Relaxed structures from a DFT study of these cases:
- tetrakis(ethylmethylamido)hafnium adsorbed on a full inhibitor layer of butanal (bound by butanal → C4H7O* + ½ H2; 3.8 per nm²) on bare Ru(0001)
- the reaction Hf(NEtMe)4 → C12H31HfN4* + H* (by C-H scission; Hf(NEtMe)4 = tetrakis(ethylmethylamido)hafnium) at a full inhibitor layer of butanal (bound by butanal → C4H7O* + ½ H2; 3.8 per nm²) on bare Ru(0001)
- the reaction [C4H7O]* + Hf(NEtMe)4 → NEtMe* + [C4H7O]Hf(NEtMe)3* (Hf(NEtMe)4 = tetrakis(ethylmethylamido)hafnium) at a full inhibitor layer of butanal (bound by butanal → C4H7O* + ½ H2; 3.8 per nm²) on bare Ru(0001)
- the reaction Hf(NEtMe)4 → Hf(NEtMe)3* + NEtMe* (Hf(NEtMe)4 = tetrakis(ethylmethylamido)hafnium) at a full inhibitor layer of butanal (bound by butanal → C4H7O* + ½ H2; 3.8 per nm²) on bare Ru(0001)
- tetrakis(ethylmethylamido)hafnium adsorbed on a full inhibitor layer of butanal (bound by butanal → C4H7O* + ½ H2; 3.8 per nm²), less one molecule per cell, on bare Ru(0001)
- the reaction Hf(NEtMe)4 → C12H31HfN4* + H* (by C-H scission; Hf(NEtMe)4 = tetrakis(ethylmethylamido)hafnium) at a full inhibitor layer of butanal (bound by butanal → C4H7O* + ½ H2; 3.8 per nm²), less one molecule per cell, on bare Ru(0001)
- the reaction [C4H7O]* + Hf(NEtMe)4 → NEtMe* + [C4H7O]Hf(NEtMe)3* (Hf(NEtMe)4 = tetrakis(ethylmethylamido)hafnium) at a full inhibitor layer of butanal (bound by butanal → C4H7O* + ½ H2; 3.8 per nm²), less one molecule per cell, on bare Ru(0001)
- the reaction Hf(NEtMe)4 → Hf(NEtMe)3* + NEtMe* (Hf(NEtMe)4 = tetrakis(ethylmethylamido)hafnium) at a full inhibitor layer of butanal (bound by butanal → C4H7O* + ½ H2; 3.8 per nm²), less one molecule per cell, on bare Ru(0001)

They can include metastable forms and reference structures, such as a clean host or a free molecule. Learned potentials proposed many of the starting structures, and made any amorphous part.

A slab (C24H42O6Ru100), relaxed in r2SCAN+rVV10 with the first 50 atoms held:
172
Lattice="13.485 0 0 -6.7425 11.6784 0 0 0 25" pbc="T T F"
Ru 0 1.557 6
Ru 2.697 1.557 6
Ru 5.394 1.557 6
Ru 8.091 1.557 6
Ru 10.788 1.557 6
Ru -1.349 3.893 6
Ru 1.348 3.893 6
Ru 4.045 3.893 6
Ru 6.742 3.893 6
Ru 9.439 3.893 6
Ru -2.697 6.229 6
Ru 0 6.229 6
Ru 2.697 6.229 6
Ru 5.394 6.229 6
Ru 8.091 6.229 6
Ru -4.046 8.564 6
Ru -1.349 8.564 6
Ru 1.348 8.564 6
Ru 4.045 8.564 6
Ru 6.742 8.564 6
Ru -5.394 10.9 6
Ru -2.697 10.9 6
Ru 0 10.9 6
Ru 2.697 10.9 6
Ru 5.394 10.9 6
Ru 1.348 0.779 8.126
Ru 4.045 0.779 8.126
Ru 6.742 0.779 8.126
Ru 9.439 0.779 8.126
Ru 12.136 0.779 8.126
Ru 0 3.114 8.126
Ru 2.697 3.114 8.126
Ru 5.394 3.114 8.126
Ru 8.091 3.114 8.126
Ru 10.788 3.114 8.126
Ru -1.349 5.45 8.126
Ru 1.348 5.45 8.126
Ru 4.045 5.45 8.126
Ru 6.742 5.45 8.126
Ru 9.439 5.45 8.126
Ru -2.697 7.786 8.126
Ru 0 7.786 8.126
Ru 2.697 7.786 8.126
Ru 5.394 7.786 8.126
Ru 8.091 7.786 8.126
Ru -4.046 10.121 8.126
Ru -1.349 10.121 8.126
Ru 1.348 10.121 8.126
Ru 4.045 10.121 8.126
Ru 6.742 10.121 8.126
Ru 10.796 1.541 10.241
Ru 2.681 1.553 10.236
Ru 5.385 1.559 10.248
Ru 1.345 3.892 10.242
Ru 9.439 3.886 10.241
Ru -0.002 6.218 10.246
Ru 8.077 6.228 10.235
Ru -1.353 8.562 10.231
Ru 6.74 8.559 10.227
Ru -5.396 10.901 10.248
Ru 2.7 10.892 10.243
Ru -0.006 1.548 10.252
Ru 8.088 1.558 10.251
Ru -1.35 3.886 10.262
Ru 4.048 3.892 10.258
Ru 6.719 3.899 10.282
Ru -2.692 6.23 10.282
Ru 2.698 6.225 10.261
Ru 5.387 6.21 10.258
Ru -4.046 8.559 10.26
Ru 1.354 8.553 10.252
Ru 4.037 8.566 10.257
Ru -2.695 10.895 10.25
Ru -0.012 10.904 10.252
Ru 5.372 10.9 10.251
Ru 1.346 0.777 12.274
Ru 6.756 0.773 12.278
Ru 12.128 0.766 12.284
Ru 2.673 3.123 12.27
Ru 5.333 3.08 12.346
Ru 8.143 3.144 12.271
Ru 10.714 3.118 12.308
Ru -1.298 5.435 12.313
Ru 4.025 5.445 12.297
Ru 1.303 5.452 12.321
Ru 9.425 5.466 12.275
Ru 0.009 7.79 12.297
Ru 2.678 7.75 12.297
Ru 5.361 7.768 12.277
Ru 8.085 7.783 12.296
Ru -4.061 10.118 12.274
Ru -1.334 10.114 12.299
Ru 1.349 10.108 12.268
Ru 6.732 10.148 12.299
Ru 3.969 0.744 12.363
Ru 9.359 0.746 12.419
Ru -0.055 3.051 12.388
Ru 6.697 5.423 12.412
Ru -2.673 7.761 12.383
Ru 4.001 10.076 12.379
O 9.448 3.034 14.073
O 0.211 5.25 14.131
H 7.342 1.622 14.242
H 5.544 8.209 14.212
C -1.399 8.528 14.243
C 5.382 9.345 14.21
O 4.973 2.639 14.31
H 8.821 5.703 14.325
C 7.851 6.274 14.254
O 7.937 7.586 14.302
H -0.405 7.971 14.317
O -1.328 9.84 14.322
O 6.457 10.066 14.344
C 8.225 0.952 14.365
C 4.593 1.358 14.388
C 9.441 1.706 14.371
C 0.397 3.935 14.391
C 3.221 0.988 14.462
C -0.681 3.033 14.528
H 3.228 7.78 14.54
H 2.558 1.854 14.573
H -1.662 3.498 14.637
C 6.694 5.542 14.647
C -2.554 7.769 14.597
C 4.061 9.762 14.554
H 5.328 0.637 14.767
H 12.386 0.932 14.812
H 1.376 3.686 14.813
H 5.862 6.191 14.923
H -3.411 8.379 14.883
H -4.949 11.104 14.901
H 10.255 1.378 15.02
H 2.088 9.031 15.016
H -3.254 10.632 15.031
H 4.037 10.735 15.045
C 3.13 8.72 15.126
H 0.538 10.842 15.122
H 0.531 1.392 15.183
H 7.628 3.693 15.243
H -3.087 5.761 15.245
C -3.96 11.441 15.232
C -0.503 1.735 15.275
H -1.379 6.116 15.283
C 1.256 11.599 15.447
C -2.364 6.548 15.47
C 6.886 4.401 15.62
H 5.952 3.857 15.738
H 2.191 11.088 15.671
H 6.579 1.179 16.524
C 3.432 8.403 16.59
C 2.747 0.036 16.738
C 7.489 0.607 16.719
C -0.887 1.857 16.749
H 4.455 8.036 16.707
H 11.563 2.19 16.858
H 8.328 5.446 16.882
C -2.493 6.939 16.944
H 2.08 0.87 16.974
C 7.356 4.954 16.97
H 2.747 7.646 16.977
H 3.744 0.291 17.105
H 8.236 1.305 17.106
H -3.482 7.355 17.151
H -1.75 7.694 17.214
H 3.33 9.3 17.207
H 12.706 0.898 17.259
H -0.252 2.589 17.254
H -4.349 10.836 17.282
H 6.651 5.691 17.366
H 0.525 11.551 17.496
H -2.347 6.071 17.591
H 7.447 4.15 17.705

A slab (C36H74HfN4O6Ru100), relaxed in r2SCAN+rVV10 with the first 50 atoms held:
221
Lattice="13.485 0 0 -6.7425 11.6784 0 0 0 30" pbc="T T F"
Ru 0 1.557 6
Ru 2.697 1.557 6
Ru 5.394 1.557 6
Ru 8.091 1.557 6
Ru 10.788 1.557 6
Ru -1.349 3.893 6
Ru 1.348 3.893 6
Ru 4.045 3.893 6
Ru 6.742 3.893 6
Ru 9.439 3.893 6
Ru -2.697 6.229 6
Ru 0 6.229 6
Ru 2.697 6.229 6
Ru 5.394 6.229 6
Ru 8.091 6.229 6
Ru -4.046 8.564 6
Ru -1.349 8.564 6
Ru 1.348 8.564 6
Ru 4.045 8.564 6
Ru 6.742 8.564 6
Ru -5.394 10.9 6
Ru -2.697 10.9 6
Ru 0 10.9 6
Ru 2.697 10.9 6
Ru 5.394 10.9 6
Ru 1.348 0.779 8.126
Ru 4.045 0.779 8.126
Ru 6.742 0.779 8.126
Ru 9.439 0.779 8.126
Ru 12.136 0.779 8.126
Ru 0 3.114 8.126
Ru 2.697 3.114 8.126
Ru 5.394 3.114 8.126
Ru 8.091 3.114 8.126
Ru 10.788 3.114 8.126
Ru -1.349 5.45 8.126
Ru 1.348 5.45 8.126
Ru 4.045 5.45 8.126
Ru 6.742 5.45 8.126
Ru 9.439 5.45 8.126
Ru -2.697 7.786 8.126
Ru 0 7.786 8.126
Ru 2.697 7.786 8.126
Ru 5.394 7.786 8.126
Ru 8.091 7.786 8.126
Ru -4.046 10.121 8.126
Ru -1.349 10.121 8.126
Ru 1.348 10.121 8.126
Ru 4.045 10.121 8.126
Ru 6.742 10.121 8.126
Ru 2.704 1.545 10.231
Ru 10.788 1.553 10.234
Ru -1.349 3.874 10.245
Ru 4.056 3.897 10.234
Ru -2.717 6.234 10.24
Ru 6.743 8.55 10.25
Ru -1.351 8.568 10.228
Ru 4.039 8.555 10.245
Ru -5.402 10.91 10.228
Ru 5.388 10.908 10.236
Ru -0.002 1.557 10.25
Ru 5.403 1.558 10.262
Ru 8.096 1.553 10.268
Ru 1.34 3.892 10.256
Ru 6.755 3.915 10.264
Ru 9.422 3.886 10.252
Ru 0.012 6.225 10.253
Ru 2.698 6.231 10.282
Ru 5.407 6.221 10.27
Ru 8.086 6.237 10.266
Ru -4.061 8.549 10.254
Ru 1.357 8.548 10.257
Ru -2.674 10.907 10.25
Ru -0.009 10.907 10.261
Ru 2.691 10.909 10.257
Ru -1.38 5.423 12.241
Ru -4.033 10.14 12.228
Ru 1.326 0.766 12.258
Ru 6.767 0.764 12.291
Ru 12.161 0.753 12.279
Ru 0.021 3.07 12.329
Ru 2.695 3.08 12.266
Ru 5.433 3.105 12.284
Ru 8.07 3.131 12.292
Ru 10.778 3.098 12.288
Ru 1.335 5.424 12.332
Ru 9.406 5.445 12.28
Ru 4.071 5.455 12.297
Ru -2.711 7.714 12.345
Ru -0.011 7.765 12.27
Ru 5.376 7.767 12.27
Ru -1.347 10.096 12.333
Ru 1.339 10.112 12.278
Ru 4.056 10.117 12.266
Ru 6.803 10.11 12.311
Ru 4.11 0.773 12.389
Ru 9.393 0.793 12.436
Ru 8.046 7.856 12.379
Ru 2.662 7.789 12.472
Ru 6.752 5.465 12.6
H -0.437 7.697 14.139
C -1.468 8.204 14.139
N 7.582 9.391 14.146
H -3.818 9.966 14.102
C 4.087 2.23 14.163
H 5.032 2.873 14.211
H -1.342 5.501 14.2
O 3.981 9.883 14.238
O 2.947 2.869 14.287
O 10.604 2.952 14.317
H 4.04 4.789 14.265
C 10.362 1.644 14.384
O 1.303 5.153 14.422
C 3.404 8.69 14.39
H 1.416 9.444 14.374
O -1.474 9.5 14.359
C 0.137 3.059 14.53
H -0.903 3.42 14.504
C -2.52 7.301 14.484
C 1.994 8.498 14.467
C 4.308 0.89 14.582
H 11.214 0.988 14.631
C 9.059 1.152 14.649
H 10.404 5.23 14.584
H -5.015 11.256 14.556
C 6.214 5.06 14.68
C -4.784 10.184 14.65
H -0.2 0.952 14.82
H 6.398 1.195 14.831
H 8.34 1.972 14.761
C -2.218 5.864 14.814
C 7.027 6.219 14.792
H 6.489 7.157 14.753
H 5.677 8.862 14.823
H 3.432 0.437 15.035
C 0.988 4.101 15.019
C 4.745 5.259 14.995
H 4.536 6.327 14.978
H -3.384 7.719 14.987
H 4 7.966 14.954
H 6.654 4.141 15.07
H -0.87 11.219 15.129
C 6.579 9.316 15.2
C 5.602 0.58 15.28
H 2.826 10.899 15.331
C 0.231 1.793 15.379
H 0.624 7.084 15.414
H 1.291 1.547 15.513
O 8.163 6.294 15.54
H 6.291 10.321 15.54
H 1.133 11.287 15.548
C 8.885 0.012 15.619
C 1.506 7.675 15.643
H 2.277 6.939 15.885
H 1.417 3.994 16.03
H 6.925 8.749 16.074
C -4.359 9.933 16.092
C -1.774 5.551 16.243
H -4.323 8.863 16.305
H -3.353 10.317 16.253
H 4.359 3.606 16.355
H -1.637 4.476 16.358
C 4.353 4.695 16.358
H 9.029 4.075 16.49
H -0.84 6.059 16.496
H 11.974 2.146 16.626
H 3.354 5.026 16.647
H 0.405 9.26 16.637
C -0.453 1.897 16.741
C 5.518 0.863 16.783
C 1.224 8.565 16.848
H -5.044 10.404 16.796
H -2.189 8.305 16.884
H 5.409 1.929 16.993
H -2.521 5.875 16.974
H 4.579 7.583 16.994
C 9.191 0.394 17.068
H 7.778 3.03 17.145
H 5.065 5.035 17.112
H 2.104 9.151 17.115
H 4.656 0.353 17.222
H 10.201 0.802 17.157
H 6.411 0.506 17.299
H -0.385 0.955 17.293
H 0.003 2.676 17.36
C 8.597 3.706 17.425
H 8.497 1.134 17.46
Hf 8.389 6.645 17.514
H 0.941 7.963 17.716
H 2.388 11.192 17.713
H 9.37 3.11 17.93
C -2.266 8.243 17.969
C 4.446 7.728 18.068
N 8.141 4.796 18.273
H -1.359 7.739 18.332
H 4.339 8.799 18.253
H 6.429 9.758 18.338
H 3.513 7.243 18.365
N -3.453 7.521 18.379
H -2.244 9.27 18.358
N 6.919 7.688 18.466
H 5.648 6.056 18.68
C 5.623 7.138 18.834
H -5.39 9.392 18.802
C 7.061 9.065 18.91
H 6.86 2.421 19.138
H 5.719 3.766 19.069
C 6.583 3.366 19.606
C 7.739 4.363 19.599
C -3.377 7.13 19.788
H -2.539 6.427 19.934
H 5.463 7.293 19.914
H 6.78 9.165 19.969
H 8.598 3.912 20.122
H 9.2 6.574 20.051
H 7.446 5.246 20.175
H 6.279 3.151 20.633
H -2.281 8.813 20.63
H -4.037 9.011 20.647
C -3.228 8.291 20.768
H -3.252 7.917 21.794

A slab (C36H74HfN4O6Ru100), relaxed in r2SCAN+rVV10 with the first 50 atoms held:
221
Lattice="13.485 0 0 -6.7425 11.6784 0 0 0 30" pbc="T T F"
Ru 0 1.557 6
Ru 2.697 1.557 6
Ru 5.394 1.557 6
Ru 8.091 1.557 6
Ru 10.788 1.557 6
Ru -1.349 3.893 6
Ru 1.348 3.893 6
Ru 4.045 3.893 6
Ru 6.742 3.893 6
Ru 9.439 3.893 6
Ru -2.697 6.229 6
Ru 0 6.229 6
Ru 2.697 6.229 6
Ru 5.394 6.229 6
Ru 8.091 6.229 6
Ru -4.046 8.564 6
Ru -1.349 8.564 6
Ru 1.348 8.564 6
Ru 4.045 8.564 6
Ru 6.742 8.564 6
Ru -5.394 10.9 6
Ru -2.697 10.9 6
Ru 0 10.9 6
Ru 2.697 10.9 6
Ru 5.394 10.9 6
Ru 1.348 0.779 8.126
Ru 4.045 0.779 8.126
Ru 6.742 0.779 8.126
Ru 9.439 0.779 8.126
Ru 12.136 0.779 8.126
Ru 0 3.114 8.126
Ru 2.697 3.114 8.126
Ru 5.394 3.114 8.126
Ru 8.091 3.114 8.126
Ru 10.788 3.114 8.126
Ru -1.349 5.45 8.126
Ru 1.348 5.45 8.126
Ru 4.045 5.45 8.126
Ru 6.742 5.45 8.126
Ru 9.439 5.45 8.126
Ru -2.697 7.786 8.126
Ru 0 7.786 8.126
Ru 2.697 7.786 8.126
Ru 5.394 7.786 8.126
Ru 8.091 7.786 8.126
Ru -4.046 10.121 8.126
Ru -1.349 10.121 8.126
Ru 1.348 10.121 8.126
Ru 4.045 10.121 8.126
Ru 6.742 10.121 8.126
Ru 0 1.56 10.249
Ru 2.702 1.551 10.242
Ru 10.792 1.551 10.238
Ru 4.048 3.895 10.243
Ru -2.715 6.235 10.233
Ru 0.009 6.233 10.246
Ru 8.097 6.231 10.239
Ru -4.05 8.56 10.244
Ru -1.35 8.572 10.228
Ru 6.756 8.559 10.233
Ru 5.398 1.562 10.256
Ru 8.094 1.55 10.261
Ru -1.35 3.879 10.25
Ru 1.341 3.894 10.256
Ru 6.746 3.898 10.261
Ru 9.435 3.881 10.251
Ru 2.7 6.234 10.255
Ru 5.383 6.216 10.256
Ru 1.361 8.553 10.256
Ru 4.04 8.564 10.261
Ru -5.404 10.905 10.258
Ru -2.686 10.91 10.261
Ru -0.008 10.91 10.262
Ru 2.695 10.91 10.263
Ru 5.394 10.902 10.259
Ru -1.374 5.44 12.248
Ru 1.326 0.761 12.279
Ru 6.761 0.776 12.296
Ru 12.179 0.759 12.291
Ru 0.017 3.101 12.333
Ru 2.69 3.104 12.281
Ru 8.06 3.139 12.288
Ru 10.781 3.102 12.292
Ru 5.426 3.151 12.33
Ru 1.343 5.448 12.313
Ru 6.739 5.434 12.289
Ru 4.073 5.465 12.287
Ru 9.39 5.462 12.277
Ru -2.713 7.727 12.348
Ru 5.391 7.744 12.275
Ru -0.013 7.78 12.271
Ru 8.087 7.836 12.341
Ru -1.355 10.117 12.32
Ru 1.346 10.107 12.291
Ru 4.065 10.122 12.3
Ru -4.042 10.155 12.266
Ru 4.082 0.783 12.387
Ru 9.402 0.789 12.416
Ru 6.782 10.081 12.354
Ru 2.686 7.795 12.466
H -0.432 7.82 14.134
C -1.473 8.311 14.135
N 7.454 8.917 14.058
C 4.07 2.349 14.2
O 2.944 3.006 14.304
H 5.023 2.997 14.266
O 10.553 2.994 14.31
H -1.268 5.645 14.321
H 5.9 7.44 14.255
O -1.492 9.607 14.338
O 4.14 9.823 14.294
C 10.299 1.692 14.389
O 1.326 5.269 14.395
H 1.535 9.554 14.355
H -4.351 10.16 14.432
C 0.08 3.231 14.515
H -0.944 3.632 14.533
C -2.508 7.395 14.495
C 2.056 8.574 14.462
C 3.474 8.691 14.462
C 4.246 0.987 14.58
C 8.99 1.184 14.585
H 11.133 1.038 14.688
H 8.243 1.985 14.661
H -2.97 5.304 14.734
H -0.622 11.587 14.718
H -0.356 1.165 14.781
C -2.146 6.002 14.919
C 6.528 8.127 14.862
H 3.342 0.534 14.989
C 0.964 4.249 15.012
H -3.339 7.825 15.039
H 4.002 7.902 15.007
C -5.124 9.594 14.992
C 5.525 0.617 15.3
C 0.133 1.963 15.349
H 6.138 1.519 15.424
H 1.178 1.65 15.443
H 0.614 7.207 15.376
H 6.858 11.068 15.413
H 7.089 7.458 15.525
H 5.863 8.751 15.46
H 2.897 11.065 15.518
H 1.15 11.224 15.45
C 8.817 0.097 15.615
C 1.51 7.765 15.624
H -4.581 8.846 15.585
H 3.773 5.003 15.677
H 2.253 7.003 15.866
H 1.362 4.157 16.036
C -5.854 10.522 15.95
H 6.199 5.318 16.449
C -1.741 5.916 16.389
H -5.159 11.236 16.398
H 8.649 5.432 16.456
H -2.063 10.739 16.526
H 11.913 2.379 16.607
H -0.878 6.548 16.607
H 0.438 9.358 16.641
C -0.527 2.079 16.72
H -1.507 4.889 16.678
C 4.03 5.041 16.745
C -1.516 11.674 16.663
H 4.936 3.073 16.849
H 7.929 3.864 16.841
H 9.687 4.047 16.763
C 1.24 8.644 16.843
H 7.162 9.956 16.756
C 5.329 5.749 16.942
C 8.805 0.696 17.021
H 3.185 3.048 17.047
H -2.57 6.26 17.012
H 7.993 1.419 17.135
C 8.762 4.541 17.088
H 2.13 9.206 17.135
H 9.742 1.217 17.23
H 3.227 5.594 17.245
H -0.598 11.451 17.211
H 4.622 0.669 17.277
H -0.502 1.128 17.259
H -0.034 2.827 17.347
C 4.091 3.611 17.287
C 5.498 6.821 17.722
H 0.932 8.029 17.694
H 1.93 11.599 17.78
O 6.685 7.418 17.967
H -3.875 9.982 18.073
H 4.643 7.296 18.21
H -1.823 8.337 18.207
H 10.714 2.964 18.441
H 4.229 3.613 18.371
N 8.763 4.892 18.5
H -5.348 9.462 18.892
H 8.209 2.938 19.019
C -4.253 9.466 18.966
H -2.042 5.962 19.105
Hf 8.229 6.774 19.052
N -3.728 8.111 19.081
C -2.281 8.112 19.185
C 10.314 3.164 19.435
C 8.897 3.727 19.364
C -1.739 6.803 19.728
H -0.647 6.824 19.766
H -3.987 10.075 19.842
H 10.983 3.868 19.931
H -1.975 8.932 19.852
H 10.328 2.224 19.992
H 6.24 5.3 20.091
H 8.577 4.005 20.373
H -2.113 6.625 20.739
H 5.002 7.377 20.774
N 7.635 6.586 20.964
C 6.426 5.778 21.068
H 4.3 5.9 21.454
C 5.175 6.553 21.468
H 6.591 4.948 21.774
H 9.051 7.642 22.068
C 8.115 7.105 22.225
H 5.264 6.967 22.473
H 7.408 7.799 22.695
H 8.304 6.293 22.942

A slab (C24H42O6Ru100), relaxed in r2SCAN+rVV10 with the first 50 atoms held:
172
Lattice="13.485 0 0 -6.7425 11.6784 0 0 0 25" pbc="T T F"
Ru 0 1.557 6
Ru 2.697 1.557 6
Ru 5.394 1.557 6
Ru 8.091 1.557 6
Ru 10.788 1.557 6
Ru -1.349 3.893 6
Ru 1.348 3.893 6
Ru 4.045 3.893 6
Ru 6.742 3.893 6
Ru 9.439 3.893 6
Ru -2.697 6.229 6
Ru 0 6.229 6
Ru 2.697 6.229 6
Ru 5.394 6.229 6
Ru 8.091 6.229 6
Ru -4.046 8.564 6
Ru -1.349 8.564 6
Ru 1.348 8.564 6
Ru 4.045 8.564 6
Ru 6.742 8.564 6
Ru -5.394 10.9 6
Ru -2.697 10.9 6
Ru 0 10.9 6
Ru 2.697 10.9 6
Ru 5.394 10.9 6
Ru 1.348 0.779 8.126
Ru 4.045 0.779 8.126
Ru 6.742 0.779 8.126
Ru 9.439 0.779 8.126
Ru 12.136 0.779 8.126
Ru 0 3.114 8.126
Ru 2.697 3.114 8.126
Ru 5.394 3.114 8.126
Ru 8.091 3.114 8.126
Ru 10.788 3.114 8.126
Ru -1.349 5.45 8.126
Ru 1.348 5.45 8.126
Ru 4.045 5.45 8.126
Ru 6.742 5.45 8.126
Ru 9.439 5.45 8.126
Ru -2.697 7.786 8.126
Ru 0 7.786 8.126
Ru 2.697 7.786 8.126
Ru 5.394 7.786 8.126
Ru 8.091 7.786 8.126
Ru -4.046 10.121 8.126
Ru -1.349 10.121 8.126
Ru 1.348 10.121 8.126
Ru 4.045 10.121 8.126
Ru 6.742 10.121 8.126
Ru 0.003 1.564 10.247
Ru 2.696 1.553 10.236
Ru 10.791 1.551 10.232
Ru 4.048 3.896 10.243
Ru 9.431 3.879 10.241
Ru -2.709 6.234 10.233
Ru 5.379 6.227 10.234
Ru 8.091 6.232 10.245
Ru -4.048 8.57 10.244
Ru -1.345 8.566 10.226
Ru 6.732 8.55 10.246
Ru 8.098 1.549 10.264
Ru 5.395 1.556 10.254
Ru -1.347 3.883 10.251
Ru 1.339 3.894 10.26
Ru 6.751 3.882 10.252
Ru 0.006 6.233 10.258
Ru 2.699 6.238 10.274
Ru 1.357 8.548 10.268
Ru 4.046 8.552 10.27
Ru -5.391 10.899 10.262
Ru -2.697 10.903 10.255
Ru -0.01 10.91 10.26
Ru 2.694 10.91 10.263
Ru 5.391 10.897 10.257
Ru 1.334 0.742 12.278
Ru 6.757 0.773 12.29
Ru 12.178 0.765 12.281
Ru 0.019 3.093 12.339
Ru 2.688 3.101 12.281
Ru 5.423 3.099 12.302
Ru 8.058 3.119 12.281
Ru 10.782 3.115 12.287
Ru -1.374 5.447 12.256
Ru 1.334 5.445 12.33
Ru 6.756 5.427 12.303
Ru 9.424 5.438 12.259
Ru 4.048 5.461 12.295
Ru -2.723 7.741 12.329
Ru -0.03 7.775 12.29
Ru 8.088 7.821 12.3
Ru -1.374 10.11 12.307
Ru 1.335 10.106 12.298
Ru 4.07 10.138 12.291
Ru 6.746 10.147 12.278
Ru -4.065 10.15 12.281
Ru 4.072 0.779 12.38
Ru 9.401 0.795 12.408
Ru 5.423 7.725 12.429
Ru 2.671 7.827 12.442
H 6.854 5.741 14.141
C 4.072 2.313 14.189
H 5.042 2.94 14.217
C 5.929 6.444 14.182
H -0.577 7.844 14.216
C -1.596 8.347 14.181
O 2.966 2.994 14.312
O 10.584 3.075 14.304
O 7.757 8.008 14.306
O -1.602 9.654 14.318
H 1.497 9.708 14.293
O 4.092 10.089 14.313
C 10.334 1.775 14.368
H 4.169 5.134 14.437
O 1.288 5.232 14.426
H -1.558 5.651 14.384
C 2.061 8.735 14.392
C 0.111 3.143 14.532
C -2.685 7.49 14.501
C 6.462 7.758 14.455
C 3.469 8.95 14.482
C 4.265 0.956 14.572
C 9.013 1.276 14.55
H 8.288 2.103 14.593
H -0.921 3.535 14.552
H 11.164 1.12 14.674
H -0.27 1.038 14.825
H 10.209 5.435 14.763
H -0.66 11.481 14.777
H -3.555 7.973 14.942
H 3.382 0.463 14.977
C 0.969 4.185 15.027
C 4.862 5.775 15.029
C -2.415 6.085 14.963
H 4.017 8.197 15.042
H 5.931 8.439 15.127
H 6.223 1.499 15.226
H 0.695 7.234 15.213
C 5.563 0.623 15.271
C 0.195 1.868 15.371
H 1.248 1.585 15.474
H 4.211 6.518 15.489
C 1.493 7.897 15.532
H 1.15 11.397 15.541
H 2.892 11.244 15.65
C 8.814 0.281 15.669
H 6.174 4.173 15.691
H 2.28 7.214 15.863
H 1.385 4.088 16.044
C 5.48 4.901 16.12
C -2.04 5.981 16.44
H 0.163 9.373 16.401
H 11.977 2.282 16.648
C 5.305 0.236 16.726
C -0.458 1.994 16.747
H 4.708 4.356 16.667
H -1.866 4.94 16.721
H -1.138 6.559 16.655
C 1.016 8.757 16.698
H 6.041 5.518 16.827
H -2.064 11.022 16.763
C 8.793 1.012 17.013
H 7.986 1.748 17.054
H -2.848 6.375 17.061
H 1.806 9.421 17.056
H 9.733 1.544 17.179
H 6.236 0.02 17.254
H 4.791 1.04 17.26
H -0.412 1.051 17.296
H 0.033 2.757 17.357
H 0.698 8.127 17.532
H 8.652 0.313 17.841
